Relaxed structures from a DFT study of an O vacancy near the interface of amorphous HfO2 on amorphous SiO2

They can include metastable forms and reference structures, such as a clean host or a free molecule. Learned potentials proposed many of the starting structures, and made any amorphous part.

A reaction's end (HHf40O149Si35, charge +1), relaxed in HSE06:
225
Lattice="11 0 0 0 11 0 0 0 24.3671" pbc="T T T"
O 7.023 3.704 0.074
Hf 8.03 7.38 0.096
Si 7.983 2.392 0.178
Hf 3.287 10.76 0.239
O 1.189 3.276 0.549
O 0.783 8.697 0.469
O 7.03 1.271 0.935
Hf 4.337 7.595 0.899
O 9.3 2.826 1.065
Hf 10.604 4.646 1.096
O 6.246 8.039 1.22
Hf 10.793 10.326 1.229
O 1.578 0.271 1.274
O 8.725 5.83 1.412
O 9.028 8.738 1.364
Hf 7.255 10.106 1.465
O 3.951 0.893 1.883
O 3.394 9.268 1.883
O 9.064 0.157 1.952
Hf 2.208 2.116 2.067
O 0.659 5.892 2.251
O 4.193 3.384 2.531
O 3.452 6.704 2.479
Hf 5.648 1.962 2.694
O 0.223 9.151 2.917
O 5.81 10.81 2.91
O 0.21 1.572 2.97
O 7.377 3.025 2.957
Hf 9.26 1.903 3.068
Hf 7.903 4.975 3.099
O 9.818 4.157 3.186
Hf 1.659 7.667 3.188
O 7.563 9.214 3.294
O 1.636 3.549 3.418
Hf 9.359 8.355 3.374
Hf 3.686 10.468 3.503
O 5.974 5.53 3.556
Hf 3.978 5.075 3.684
O 2.545 1.039 3.938
O 8.328 6.712 4.216
Hf 0.405 5.033 4.257
O 8.192 0.634 4.354
O 10.934 7.155 4.355
O 2.716 8.787 4.477
O 5.377 1.691 4.644
O 2.204 6.005 4.601
Hf 6.649 10.184 4.818
Hf 1.104 2.02 4.975
O 9.973 2.359 5.169
O 4.649 10.196 5.213
O 9.314 9.114 5.284
O 3.862 3.902 5.37
O 7.605 4.476 5.391
O 6.151 8.265 5.415
Hf 6.575 6.329 5.488
O 4.536 6.314 5.567
O 0.258 0.218 5.666
O 1.211 3.904 5.83
O 10.151 5.336 5.877
Hf 9.18 0.439 6.097
Hf 9.814 7.323 6.137
Hf 4.109 8.372 6.14
Hf 4.426 2.181 6.333
Hf 9.054 3.693 6.472
O 2.406 1.647 6.625
Hf 2.685 5.129 6.606
O 7.296 10.714 6.677
O 8.031 6.822 7.028
O 8.351 1.93 7.193
O 0.354 8.032 7.206
Hf 0.811 10.075 7.157
O 2.753 9.686 7.342
O 3.021 7.011 7.373
O 4.856 0.538 7.544
O 5.853 2.857 7.636
O 9.809 10.345 7.741
O 5.032 8.652 7.924
O 3.358 3.681 7.991
O 0.019 2.966 8.127
O 1.118 5.52 8.084
Hf 6.739 0.957 8.237
O 9.001 4.563 8.287
O 5.698 5.722 8.251
Hf 1.827 2.176 8.531
O 0.923 0.352 8.691
Hf 1.649 7.394 8.824
Hf 7.617 5.979 8.858
Hf 4.008 10.315 8.959
Hf 5.056 3.934 9.278
Hf 10.813 4.534 9.323
Hf 4.854 7.352 9.439
O 3.317 1.232 9.559
O 6.066 10.385 9.565
O 8.396 1.021 9.654
O 3.147 8.485 9.683
O 0.359 8.845 9.675
Hf 10.088 10.744 9.724
O 6.921 7.546 9.846
O 3.662 5.8 9.954
O 5.911 2.121 10.105
O 6.958 4.452 10.102
O 9.375 6.188 10.171
O 1.367 3.495 10.349
O 0.971 6.277 10.549
Hf 7.889 2.717 10.71
O 9.058 9.231 10.709
O 9.759 3.538 10.896
Hf 7.051 9.344 11.017
O 10.826 0.851 11.126
O 3.972 3.617 11.062
H 9.015 5.942 11.058
Hf 10.494 7.738 11.133
O 5.122 8.3 11.339
O 3.909 10.542 11.32
Hf 4.14 1.62 11.461
Hf 2.554 5.032 11.496
Hf 0.248 2.544 11.946
O 7.282 10.952 12.105
Si 4.22 9.286 12.285
O 2.321 1.813 12.397
O 7.736 2.443 12.592
O 0.43 8.008 12.765
O 5.343 1.509 12.995
O 1.005 4.316 12.985
O 3.463 5.908 13.001
O 7.371 8.238 12.964
Si 6.907 1.142 13.126
O 2.99 8.683 13.127
Si 8.622 7.13 13.274
O 5.307 9.706 13.439
O 0.284 1.869 13.821
Si 1.8 1.357 13.907
O 1.864 10.782 14.05
O 7.827 5.919 14.063
Si 6.26 8.608 14.151
O 9.656 4.139 14.272
Si 4.335 6.044 14.349
O 5.426 7.258 14.348
Si 0.093 7.641 14.312
Si 0.238 4.549 14.448
O 9.503 7.88 14.478
Si 2.351 9.331 14.484
O 7.399 0.804 14.609
O 5.033 4.596 14.564
O 0.433 6.125 14.675
O 2.781 2.063 14.946
Si 8.406 4.807 15.091
O 1.095 8.573 15.147
O 7.102 9.287 15.347
O 3.482 9.412 15.624
O 7.213 3.856 15.668
O 3.512 6.348 15.725
O 0.714 3.865 15.823
Si 7.679 10.768 15.788
Si 5.605 3.923 15.928
O 4.966 2.467 16.25
O 9.228 10.899 16.258
Si 3.428 2.005 16.425
O 9.092 5.493 16.38
O 0.342 1.427 16.862
O 6.828 0.209 17.074
O 3.184 0.556 17.058
Si 0.923 2.944 17.129
Si 3.401 9.977 17.134
O 5.078 4.835 17.175
Si 4.248 6.237 17.174
O 2.525 2.96 17.37
O 5.398 7.345 17.415
Si 10.038 0.649 17.453
O 4.776 9.777 17.877
Si 8.943 5.711 17.961
O 2.352 9.113 17.999
O 9.19 1.79 18.255
O 3.151 6.533 18.323
O 7.642 6.524 18.311
Si 6.197 10.342 18.255
O 0.198 3.457 18.486
O 10.216 6.542 18.478
Si 6.467 7.517 18.616
O 7.065 9.022 18.604
O 10.394 10.55 18.584
O 8.748 4.312 18.726
Si 2.602 7.893 19.044
Si 9.722 3.094 19.066
O 6.026 0.28 19.528
O 1.223 7.555 19.732
Si 10.678 7.216 19.858
O 5.866 7.129 20.069
Si 9.924 10.192 20.091
O 3.608 8.39 20.227
O 9.893 8.588 20.222
O 8.469 10.78 20.469
Si 7.065 0.53 20.71
O 9.696 2.892 20.687
O 7.234 2.117 20.809
O 10.46 6.159 21.073
Si 4.702 7.571 21.093
O 10.984 10.884 21.109
Si 8.379 2.883 21.635
O 3.933 6.294 21.718
O 7.826 4.348 22.017
O 6.358 -0.001 22.051
O 5.397 8.521 22.235
O 1.041 7.518 22.549
Si 0.471 0.337 22.566
O 1.027 1.873 22.565
Si 10.671 6.592 22.616
O 5.206 4.23 22.652
O 2.608 4.115 22.785
Si 3.885 5.147 22.871
O 1.765 10.29 22.931
O 8.548 2.075 23.05
Si 6.115 9.751 23.002
Si 6.686 4.639 23.138
O 9.432 7.456 23.126
Si 1.976 2.809 23.504
Si 1.614 8.673 23.48
O 6.759 6.171 23.556
O 10.45 0.026 23.747
O 10.805 5.357 23.661
O 7.484 9.355 23.78
O 3.19 8.609 23.851
O 3.079 1.802 24.137
O 3.945 5.916 24.285
O 5.242 10.28 24.283
